Relaxed structures: P63/mmc Ti2AlC(0001) on P-3m1 MgO2H2(0001)

7 cells of Ti2AlC(0001) on 7 of MgO2H2(0001), with [5-1-40] along [5-4-10]; the film is strained by +2.2% and +2.2% in the plane and −1.0% along its normal. The learned potential PET-MAD placed the film on the substrate, for up to three pairs of terminations. DFT then relaxed up to 6 Å on each side of the interface, with the rest of the substrate held and the rest of the film rigid, and the same atoms of each slab alone.

The interface (14 Al, 14 C, 56 H, 28 Mg, 56 O and 28 Ti atoms), relaxed in r2SCAN+rVV10:
196
Lattice="-1.5599 8.1053 0 -6.2395 -5.4035 0 0 0 44.8" pbc="T T F"
H -6.228 -1.811 7.039
H -3.109 -1.811 7.039
H -4.668 0.891 7.039
H -1.549 0.891 7.039
H -6.228 3.593 7.039
H -3.109 3.593 7.039
H -1.549 6.295 7.039
O -6.234 -1.805 7.994
O -3.115 -1.805 7.994
O -4.675 0.896 7.994
O -1.555 0.896 7.994
O -6.234 3.598 7.994
O -3.115 3.598 7.994
O -1.555 6.3 7.994
Mg -4.675 -2.706 9.018
Mg -6.235 -0.004 9.018
Mg -3.115 -0.004 9.018
Mg -7.795 2.698 9.018
Mg -4.675 2.698 9.018
Mg -1.555 2.698 9.018
Mg -3.115 5.399 9.018
O -6.233 -3.607 10.064
O -4.673 -0.906 10.064
O -1.553 -0.906 10.064
O -6.233 1.796 10.064
O -3.113 1.796 10.064
O -4.673 4.498 10.064
O -1.553 4.498 10.064
H -6.237 -3.605 11.023
H -4.678 -0.904 11.023
H -1.558 -0.904 11.023
H -6.237 1.798 11.023
H -3.118 1.798 11.023
H -4.678 4.5 11.023
H -1.558 4.5 11.023
H -6.239 -1.801 11.644
H -3.12 -1.801 11.644
H -4.68 0.901 11.644
H -1.56 0.901 11.644
H -6.239 3.602 11.644
H -3.12 3.602 11.644
H -1.56 6.304 11.644
O -6.239 -1.801 12.609
O -3.12 -1.801 12.609
O -4.68 0.901 12.609
O -1.56 0.901 12.609
O -6.239 3.602 12.609
O -3.12 3.602 12.609
O -1.56 6.304 12.609
Mg -4.68 -2.702 13.647
Mg -6.239 0 13.647
Mg -3.12 0 13.647
Mg 0 0 13.647
Mg -4.68 2.702 13.647
Mg -1.56 2.702 13.647
Mg -3.12 5.404 13.647
O -6.239 -3.602 14.684
O -4.68 -0.901 14.684
O -1.56 -0.901 14.684
O -6.239 1.801 14.684
O -3.12 1.801 14.684
O -4.68 4.503 14.684
O -1.56 4.503 14.684
H -6.239 -3.602 15.649
H -4.68 -0.901 15.649
H -1.56 -0.901 15.649
H -6.239 1.801 15.649
H -3.12 1.801 15.649
H -4.68 4.503 15.649
H -1.56 4.503 15.649
H -6.239 -1.801 16.218
H -3.12 -1.801 16.218
H -4.68 0.901 16.218
H -1.56 0.901 16.218
H -6.239 3.602 16.218
H -3.12 3.602 16.218
H -1.56 6.304 16.218
O -6.239 -1.801 17.183
O -3.12 -1.801 17.183
O -4.68 0.901 17.183
O -1.56 0.901 17.183
O -6.239 3.602 17.183
O -3.12 3.602 17.183
O -1.56 6.304 17.183
Mg -4.68 -2.702 18.22
Mg -6.239 0 18.22
Mg -3.12 0 18.22
Mg 0 0 18.22
Mg -4.68 2.702 18.22
Mg -1.56 2.702 18.22
Mg -3.12 5.404 18.22
O -6.239 -3.602 19.258
O -4.68 -0.901 19.258
O -1.56 -0.901 19.258
O -6.239 1.801 19.258
O -3.12 1.801 19.258
O -4.68 4.503 19.258
O -1.56 4.503 19.258
H -6.233 -3.6 20.219
H -4.535 -0.893 20.209
H -1.462 -0.82 20.21
H -6.32 1.67 20.207
H -3.187 1.922 20.209
H -1.556 4.373 20.209
H -4.812 4.553 20.208
H -6.246 -1.602 20.772
H -1.707 0.803 20.779
H -4.675 0.918 20.804
H -6.064 3.488 20.795
H -2.755 -1.918 21.07
H -3.211 3.965 21.072
H -1.826 6.059 21.069
O -6.337 -1.728 21.722
O -1.564 0.78 21.731
O -6.126 3.648 21.742
O -4.674 0.907 21.765
O -3.028 -1.871 21.99
O -3.1 3.712 21.992
O -1.651 6.268 21.991
Mg -4.771 -2.623 22.678
Mg -1.575 2.588 22.686
Mg -7.692 2.742 22.709
Mg -6.237 0.039 22.898
Mg -3.139 -0.025 22.907
Mg -4.638 2.693 22.92
Mg -3.108 5.405 23.284
O -6.235 -3.593 23.636
O -4.715 -0.947 23.772
O -3.051 1.785 23.78
O -6.249 1.862 23.797
O -1.762 -0.923 24.372
O -4.509 4.319 24.398
O -1.462 4.712 24.382
H -6.221 -3.588 24.641
H -1.068 3.859 24.735
H -4.72 -0.796 24.759
H -1.231 -0.158 24.755
H -6.164 1.704 24.776
H -3.171 1.74 24.768
H -5.441 4.441 24.752
Ti -2.239 -0.933 26.515
Ti -4.255 3.915 26.522
Ti -1.194 5.133 26.507
Ti -5.147 -2.203 26.698
Ti -4.654 0.892 26.733
Ti -1.702 2.023 26.698
Ti -7.1 2.889 26.694
C -3.297 -2.443 27.637
C -2.421 3.747 27.638
C -1.981 6.813 27.636
C -6.206 -3.601 27.844
C -5.763 -0.513 27.79
C -2.862 0.644 27.776
C -5.316 2.579 27.768
Ti -3.084 5.41 28.771
Ti -6.903 -1.903 28.906
Ti -3.966 -0.792 28.897
Ti -1.088 0.355 28.906
Ti -6.455 1.161 28.893
Ti -3.522 2.338 28.892
Ti -5.952 4.263 28.907
Al -5.103 -2.178 31.139
Al -2.206 -1.021 31.139
Al -4.657 0.909 31.139
Al -1.76 2.067 31.139
Al -7.108 2.839 31.139
Al -4.211 3.997 31.139
Al -1.315 5.155 31.139
Ti -6.886 -1.923 33.361
Ti -3.989 -0.765 33.361
Ti -1.092 0.392 33.361
Ti -6.44 1.164 33.361
Ti -3.543 2.322 33.361
Ti -5.994 4.252 33.361
Ti -3.098 5.41 33.361
C -6.217 -3.596 34.493
C -3.32 -2.438 34.493
C -5.771 -0.508 34.493
C -2.874 0.65 34.493
C -5.326 2.579 34.493
C -2.429 3.737 34.493
C -1.983 6.825 34.493
Ti -5.103 -2.181 35.638
Ti -2.206 -1.023 35.638
Ti -4.657 0.907 35.638
Ti -1.761 2.065 35.638
Ti -7.109 2.837 35.638
Ti -4.212 3.995 35.638
Ti -1.315 5.153 35.638
Al -6.878 -1.923 37.845
Al -3.981 -0.765 37.845
Al -1.084 0.393 37.845
Al -6.433 1.164 37.845
Al -3.536 2.322 37.845
Al -5.987 4.252 37.845
Al -3.09 5.41 37.845

The strained slab of P63/mmc Ti2AlC(0001) alone (14 Al, 14 C and 28 Ti atoms), relaxed in r2SCAN+rVV10:
56
Lattice="-1.5599 8.1053 0 -6.2395 -5.4035 0 0 0 25.6" pbc="T T F"
Ti -5.089 -2.202 7.192
Ti -2.192 -1.044 7.192
Ti -4.643 0.886 7.192
Ti -1.746 2.044 7.192
Ti -7.094 2.816 7.192
Ti -4.198 3.974 7.192
Ti -1.301 5.132 7.192
C -6.204 -3.615 8.27
C -3.307 -2.457 8.27
C -5.759 -0.528 8.27
C -2.862 0.63 8.27
C -5.313 2.56 8.27
C -2.416 3.718 8.27
C -1.97 6.806 8.27
Ti -6.873 -1.942 9.435
Ti -3.976 -0.784 9.435
Ti -1.079 0.374 9.435
Ti -6.427 1.146 9.435
Ti -3.53 2.304 9.435
Ti -5.982 4.234 9.435
Ti -3.085 5.392 9.435
Al -5.097 -2.193 11.681
Al -2.2 -1.036 11.681
Al -4.652 0.894 11.681
Al -1.755 2.052 11.681
Al -7.103 2.824 11.681
Al -4.206 3.982 11.681
Al -1.309 5.14 11.681
Ti -6.88 -1.938 13.903
Ti -3.983 -0.78 13.903
Ti -1.087 0.378 13.903
Ti -6.435 1.149 13.903
Ti -3.538 2.307 13.903
Ti -5.989 4.237 13.903
Ti -3.092 5.395 13.903
C -6.212 -3.611 15.034
C -3.315 -2.453 15.034
C -5.766 -0.523 15.034
C -2.869 0.635 15.034
C -5.32 2.565 15.034
C -2.423 3.722 15.034
C -1.978 6.81 15.034
Ti -5.098 -2.196 16.179
Ti -2.201 -1.038 16.179
Ti -4.652 0.892 16.179
Ti -1.755 2.05 16.179
Ti -7.103 2.822 16.179
Ti -4.206 3.98 16.179
Ti -1.31 5.138 16.179
Al -6.873 -1.938 18.386
Al -3.976 -0.78 18.386
Al -1.079 0.378 18.386
Al -6.427 1.15 18.386
Al -3.53 2.307 18.386
Al -5.981 4.237 18.386
Al -3.085 5.395 18.386

The interface (14 Al, 14 C, 56 H, 28 Mg, 56 O and 28 Ti atoms), relaxed in r2SCAN+rVV10:
196
Lattice="-1.5599 8.1053 0 -6.2395 -5.4035 0 0 0 44.8" pbc="T T F"
H -6.228 -1.811 6.659
H -3.109 -1.811 6.659
H -4.668 0.891 6.659
H -1.549 0.891 6.659
H -6.228 3.593 6.659
H -3.109 3.593 6.659
H -1.549 6.295 6.659
O -6.234 -1.805 7.614
O -3.115 -1.805 7.614
O -4.675 0.896 7.614
O -1.555 0.896 7.614
O -6.234 3.598 7.614
O -3.115 3.598 7.614
O -1.555 6.3 7.614
Mg -4.675 -2.706 8.637
Mg -6.235 -0.004 8.637
Mg -3.115 -0.004 8.637
Mg -7.795 2.698 8.637
Mg -4.675 2.698 8.637
Mg -1.555 2.698 8.637
Mg -3.115 5.399 8.637
O -6.233 -3.607 9.684
O -4.673 -0.906 9.684
O -1.553 -0.906 9.684
O -6.233 1.796 9.684
O -3.113 1.796 9.684
O -4.673 4.498 9.684
O -1.553 4.498 9.684
H -6.237 -3.605 10.643
H -4.678 -0.904 10.643
H -1.558 -0.904 10.643
H -6.237 1.798 10.643
H -3.118 1.798 10.643
H -4.678 4.5 10.643
H -1.558 4.5 10.643
H -6.239 -1.801 11.264
H -3.12 -1.801 11.264
H -4.68 0.901 11.264
H -1.56 0.901 11.264
H -6.239 3.602 11.264
H -3.12 3.602 11.264
H -1.56 6.304 11.264
O -6.239 -1.801 12.229
O -3.12 -1.801 12.229
O -4.68 0.901 12.229
O -1.56 0.901 12.229
O -6.239 3.602 12.229
O -3.12 3.602 12.229
O -1.56 6.304 12.229
Mg -4.68 -2.702 13.266
Mg -6.239 0 13.266
Mg -3.12 0 13.266
Mg 0 0 13.266
Mg -4.68 2.702 13.266
Mg -1.56 2.702 13.266
Mg -3.12 5.404 13.266
O -6.239 -3.602 14.304
O -4.68 -0.901 14.304
O -1.56 -0.901 14.304
O -6.239 1.801 14.304
O -3.12 1.801 14.304
O -4.68 4.503 14.304
O -1.56 4.503 14.304
H -6.239 -3.602 15.269
H -4.68 -0.901 15.269
H -1.56 -0.901 15.269
H -6.239 1.801 15.269
H -3.12 1.801 15.269
H -4.68 4.503 15.269
H -1.56 4.503 15.269
H -6.239 -1.801 15.837
H -3.12 -1.801 15.837
H -4.68 0.901 15.837
H -1.56 0.901 15.837
H -6.239 3.602 15.837
H -3.12 3.602 15.837
H -1.56 6.304 15.837
O -6.239 -1.801 16.802
O -3.12 -1.801 16.802
O -4.68 0.901 16.802
O -1.56 0.901 16.802
O -6.239 3.602 16.802
O -3.12 3.602 16.802
O -1.56 6.304 16.802
Mg -4.68 -2.702 17.84
Mg -6.239 0 17.84
Mg -3.12 0 17.84
Mg 0 0 17.84
Mg -4.68 2.702 17.84
Mg -1.56 2.702 17.84
Mg -3.12 5.404 17.84
O -6.239 -3.602 18.878
O -4.68 -0.901 18.878
O -1.56 -0.901 18.878
O -6.239 1.801 18.878
O -3.12 1.801 18.878
O -4.68 4.503 18.878
O -1.56 4.503 18.878
H -6.256 -3.624 19.839
H -4.68 -0.905 19.839
H -1.539 -0.903 19.839
H -6.244 1.812 19.839
H -3.142 1.812 19.839
H -4.676 4.523 19.839
H -1.544 4.481 19.839
H -1.604 0.897 20.449
H -6.228 3.622 20.446
H -3.122 3.614 20.448
H -1.551 6.271 20.448
H -6.218 -1.828 20.45
H -3.113 -1.777 20.455
H -4.694 0.884 20.451
O -6.237 -1.811 21.411
O -3.12 -1.802 21.416
O -4.684 0.893 21.412
O -1.57 0.894 21.41
O -6.24 3.603 21.407
O -3.121 3.6 21.409
O -1.559 6.294 21.408
Mg -4.684 2.702 22.447
Mg -1.562 8.1 22.434
Mg -4.683 -2.707 22.462
Mg -6.238 -0.005 22.456
Mg -3.123 -0.006 22.467
Mg -1.564 2.693 22.45
Mg -3.116 5.399 22.456
O -6.247 -3.612 23.478
O -4.683 -0.907 23.488
O -1.555 -0.907 23.48
O -6.242 1.801 23.475
O -3.129 1.798 23.476
O -4.679 4.503 23.478
O -1.555 4.492 23.475
H -6.308 -3.682 24.432
H -4.687 -0.914 24.446
H -1.493 -0.924 24.436
H -3.262 1.807 24.425
H -6.256 1.864 24.431
H -1.451 4.403 24.423
H -4.649 4.616 24.429
Al -5.811 -2.394 27.007
Al -2.933 -1.257 27.007
Al -5.361 0.669 27.007
Al -2.446 1.837 27.015
Al -4.927 3.736 27.015
Al -2.054 4.937 27.016
Al -1.582 8.01 27.013
Ti -4.035 -2.662 29.197
Ti -6.489 -0.728 29.196
Ti -3.588 0.43 29.197
Ti -0.689 1.587 29.198
Ti -6.042 2.356 29.199
Ti -3.144 3.515 29.198
Ti -2.701 6.607 29.198
C -5.151 -4.08 30.349
C -4.706 -0.991 30.347
C -1.809 0.168 30.349
C -7.158 0.938 30.349
C -4.26 2.096 30.349
C -1.363 3.255 30.349
C -3.815 5.184 30.349
Ti -5.821 -2.408 31.468
Ti -2.925 -1.251 31.468
Ti -5.375 0.678 31.468
Ti -2.478 1.837 31.469
Ti -4.929 3.766 31.468
Ti -2.034 4.924 31.468
Ti -1.587 8.012 31.469
Al -4.039 -2.665 33.734
Al -6.49 -0.735 33.734
Al -3.593 0.423 33.734
Al -0.696 1.58 33.734
Al -6.044 2.353 33.734
Al -3.147 3.51 33.734
Al -2.702 6.598 33.734
Ti -5.822 -2.41 35.964
Ti -2.925 -1.252 35.964
Ti -5.376 0.678 35.964
Ti -2.479 1.836 35.964
Ti -4.93 3.765 35.964
Ti -2.033 4.923 35.964
Ti -1.588 8.011 35.964
C -5.154 -4.082 37.103
C -4.708 -0.994 37.103
C -1.811 0.164 37.103
C -7.159 0.936 37.103
C -4.262 2.094 37.103
C -1.365 3.252 37.103
C -3.817 5.181 37.103
Ti -4.04 -2.668 38.205
Ti -6.491 -0.738 38.205
Ti -3.594 0.42 38.205
Ti -0.697 1.578 38.205
Ti -6.045 2.35 38.205
Ti -3.149 3.507 38.205
Ti -2.703 6.595 38.205

The strained slab of P63/mmc Ti2AlC(0001) alone (14 Al, 14 C and 28 Ti atoms), relaxed in r2SCAN+rVV10:
56
Lattice="-1.5599 8.1053 0 -6.2395 -5.4035 0 0 0 25.6" pbc="T T F"
Al -5.815 -2.411 7.188
Al -2.918 -1.253 7.188
Al -5.37 0.676 7.188
Al -2.473 1.834 7.188
Al -4.924 3.764 7.188
Al -2.027 4.922 7.188
Al -1.581 8.01 7.188
Ti -4.035 -2.658 9.379
Ti -6.486 -0.729 9.379
Ti -3.589 0.429 9.379
Ti -0.692 1.587 9.379
Ti -6.04 2.359 9.379
Ti -3.143 3.517 9.379
Ti -2.698 6.605 9.379
C -5.151 -4.078 10.528
C -4.705 -0.991 10.528
C -1.808 0.167 10.528
C -7.156 0.939 10.528
C -4.259 2.097 10.528
C -1.363 3.255 10.528
C -3.814 5.185 10.528
Ti -5.82 -2.408 11.647
Ti -2.923 -1.25 11.647
Ti -5.375 0.679 11.647
Ti -2.478 1.837 11.647
Ti -4.929 3.767 11.647
Ti -2.032 4.925 11.647
Ti -1.587 8.013 11.647
Al -4.038 -2.664 13.916
Al -6.489 -0.734 13.916
Al -3.592 0.424 13.916
Al -0.695 1.582 13.916
Al -6.044 2.354 13.916
Al -3.147 3.512 13.916
Al -2.701 6.599 13.916
Ti -5.821 -2.409 16.146
Ti -2.924 -1.251 16.146
Ti -5.375 0.679 16.146
Ti -2.478 1.837 16.146
Ti -4.929 3.767 16.146
Ti -2.033 4.925 16.146
Ti -1.587 8.013 16.146
C -5.153 -4.08 17.285
C -4.707 -0.993 17.285
C -1.81 0.165 17.285
C -7.158 0.937 17.285
C -4.261 2.095 17.285
C -1.365 3.253 17.285
C -3.816 5.183 17.285
Ti -4.039 -2.667 18.387
Ti -6.49 -0.737 18.387
Ti -3.593 0.421 18.387
Ti -0.697 1.579 18.387
Ti -6.045 2.351 18.387
Ti -3.148 3.509 18.387
Ti -2.702 6.597 18.387
